Relaxed surfaces of TiCr2Ni9 (P4/mmm)

Miller indices refer to the conventional cell with roughly a = 3.5 Å, c = 10.5 Å. A slab's termination, or an adsorbate's site, needn't be the most stable one. Unless it was free, the lattice is the bulk crystal's, which may come from another functional.

A (113) slab (12 Cr, 54 Ni and 6 Ti atoms, net moment 22.3 μB), relaxed in PBEsol:
72
Lattice="4.9763 0 0 2.4881 12.928 0 0 0 24.9012" pbc="T T F"
Cr 2.488 1.451 7.405
Ni 1.262 3.59 7.446
Ni 3.714 3.59 7.446
Ni 2.488 5.705 7.43
Cr 4.976 5.721 7.372
Ni 3.743 7.872 7.381
Ni 6.209 7.872 7.381
Ti 2.488 10.058 7.366
Ni 4.976 10.06 7.388
Ni 4.976 1.429 7.452
Ni 3.724 12.251 7.452
Ni 6.229 12.251 7.452
Cr 4.976 0.017 9.339
Cr 2.488 4.287 9.32
Ti 4.976 8.615 9.31
Ni 4.976 4.291 9.44
Ni 1.246 6.417 9.415
Ni 3.73 6.417 9.415
Ni 2.488 8.629 9.397
Ni 3.725 10.807 9.432
Ni 6.228 10.807 9.432
Ni 2.488 0.011 9.455
Ni 1.245 2.155 9.454
Ni 3.731 2.155 9.454
Ni 1.238 0.717 11.443
Ni 3.738 0.717 11.443
Cr 4.976 2.847 11.438
Ni 2.488 2.865 11.436
Ni 1.251 4.982 11.416
Ni 3.725 4.982 11.416
Ti 2.488 7.181 11.44
Ni 4.976 7.187 11.435
Ni 2.488 11.513 11.433
Cr 4.976 11.519 11.45
Ni 3.733 9.375 11.452
Ni 6.219 9.375 11.452
Ni 1.245 3.552 13.449
Ni 3.731 3.552 13.449
Cr 2.488 1.408 13.451
Ni 4.976 1.414 13.468
Ni 2.488 5.74 13.466
Ti 4.976 5.746 13.461
Ni 3.74 7.945 13.485
Ni 6.213 7.945 13.485
Cr 2.488 10.08 13.464
Ni 4.976 10.061 13.465
Ni 3.726 12.209 13.458
Ni 6.226 12.209 13.458
Ni 3.733 10.772 15.448
Ni 6.22 10.772 15.448
Ni 4.976 12.916 15.447
Ni 1.237 2.12 15.469
Ni 3.74 2.12 15.469
Ni 4.976 4.298 15.504
Ni 3.735 6.509 15.486
Ni 6.218 6.509 15.486
Ni 2.488 8.635 15.461
Ti 2.488 4.312 15.591
Cr 4.976 8.64 15.581
Cr 2.488 12.909 15.562
Ni 1.236 0.675 17.449
Ni 3.74 0.675 17.449
Ni 2.488 11.498 17.45
Ni 2.488 2.867 17.513
Ti 4.976 2.869 17.535
Ni 1.255 5.055 17.52
Ni 3.721 5.055 17.52
Cr 2.488 7.206 17.529
Ni 4.976 7.222 17.471
Ni 3.75 9.337 17.455
Ni 6.202 9.337 17.455
Cr 4.976 11.475 17.496

A (001) slab (2 Cr, 9 Ni and 1 Ti atoms, net moment 4.9 μB), relaxed in PBEsol with the first 4 atoms held:
12
Lattice="3.5188 0 0 0 3.5188 0 0 0 23.5208" pbc="T T F"
Cr 0 0 10.82
Ni 1.759 1.759 10.842
Ni 1.759 0 12.577
Ni 0 1.759 12.577
Cr 0 0 7.32
Ni 1.759 1.759 7.469
Ni 1.759 0 9.12
Ni 0 1.759 9.12
Ni 1.759 1.759 14.393
Ti 0 0 14.458
Ni 1.759 0 16.126
Ni 0 1.759 16.126

A (100) slab (6 Cr, 27 Ni and 3 Ti atoms, net moment 12.8 μB), relaxed in PBEsol with the first 12 atoms held:
36
Lattice="3.5188 0 0 0 10.5554 0 0 0 23.4969" pbc="T T F"
Ti 0 0 10.869
Ni 1.759 1.797 10.869
Cr 0 3.554 10.869
Ni 1.759 5.278 10.869
Cr 0 7.002 10.869
Ni 1.759 8.758 10.869
Ni 1.759 0 12.628
Ni 0 1.797 12.628
Ni 1.759 3.532 12.628
Ni 0 5.278 12.628
Ni 1.759 7.024 12.628
Ni 0 8.758 12.628
Ti 0 0 7.302
Cr 0 3.53 7.3
Cr 0 7.026 7.3
Ni 1.759 1.758 7.461
Ni 1.759 5.278 7.484
Ni 1.759 8.797 7.461
Ni 1.759 0 9.091
Ni 0 1.769 9.112
Ni 1.759 3.515 9.127
Ni 0 5.278 9.133
Ni 1.759 7.04 9.127
Ni 0 8.786 9.112
Ni 1.759 5.278 14.343
Ti 0 0 14.45
Ni 1.759 1.815 14.379
Cr 0 3.524 14.445
Cr 0 7.031 14.445
Ni 1.759 8.74 14.379
Ni 1.759 3.55 16.018
Ni 0 5.278 15.995
Ni 1.759 7.006 16.018
Ni 1.759 0 16.086
Ni 0 1.813 16.061
Ni 0 8.742 16.061

A (112) slab (10 Cr, 45 Ni and 5 Ti atoms, net moment 19.5 μB), relaxed in PBEsol with the first 24 atoms held:
60
Lattice="4.9763 0 0 0 11.6696 0 0 0 25.5767" pbc="T T F"
Ni 0 5.292 10.704
Cr 2.488 5.272 10.695
Ni 1.244 3.182 11.085
Ni 3.732 3.182 11.085
Cr 0 1.092 11.475
Ni 2.488 1.072 11.466
Ni 1.244 10.643 11.851
Ni 3.732 10.643 11.851
Ni 0 8.487 12.21
Ti 2.488 8.487 12.21
Ni 1.244 6.331 12.569
Ni 3.732 6.331 12.569
Cr 0 4.211 12.945
Ni 2.488 4.231 12.955
Ni 1.244 2.121 13.335
Ni 3.732 2.121 13.335
Ni 0 0.011 13.716
Cr 2.488 0.031 13.726
Ni 1.244 9.582 14.102
Ni 3.732 9.582 14.102
Ti 0 7.426 14.461
Ni 2.488 7.426 14.461
Ni 1.244 5.27 14.82
Ni 3.732 5.27 14.82
Ni 1.246 1.072 7.478
Ni 3.73 1.072 7.478
Ni 0 10.603 7.737
Ti 2.488 10.64 7.739
Ni 1.231 8.459 8.107
Ni 3.745 8.459 8.107
Cr 0 6.341 8.437
Ni 2.488 6.331 8.541
Ni 1.271 4.238 8.885
Ni 3.705 4.238 8.885
Cr 2.488 2.149 9.156
Ni 0 2.155 9.261
Ni 1.249 0.042 9.633
Ni 3.727 0.042 9.633
Ti 0 9.526 9.886
Ni 2.488 9.553 9.958
Ni 1.243 7.384 10.349
Ni 3.734 7.384 10.349
Ni 0 3.176 15.169
Cr 2.488 3.185 15.274
Ni 1.243 1.068 15.537
Ni 3.733 1.068 15.537
Ni 2.488 10.618 15.915
Cr 0 10.655 16.022
Ni 1.252 8.484 16.355
Ni 3.724 8.484 16.355
Ni 0 6.362 16.671
Ti 2.488 6.36 16.738
Ni 1.253 4.206 17.02
Ni 3.723 4.206 17.02
Cr 0 2.117 17.434
Ni 2.488 2.141 17.381
Ni 1.231 0.037 17.755
Ni 3.745 0.037 17.755
Ni 0 9.652 18.056
Cr 2.488 9.626 18.169
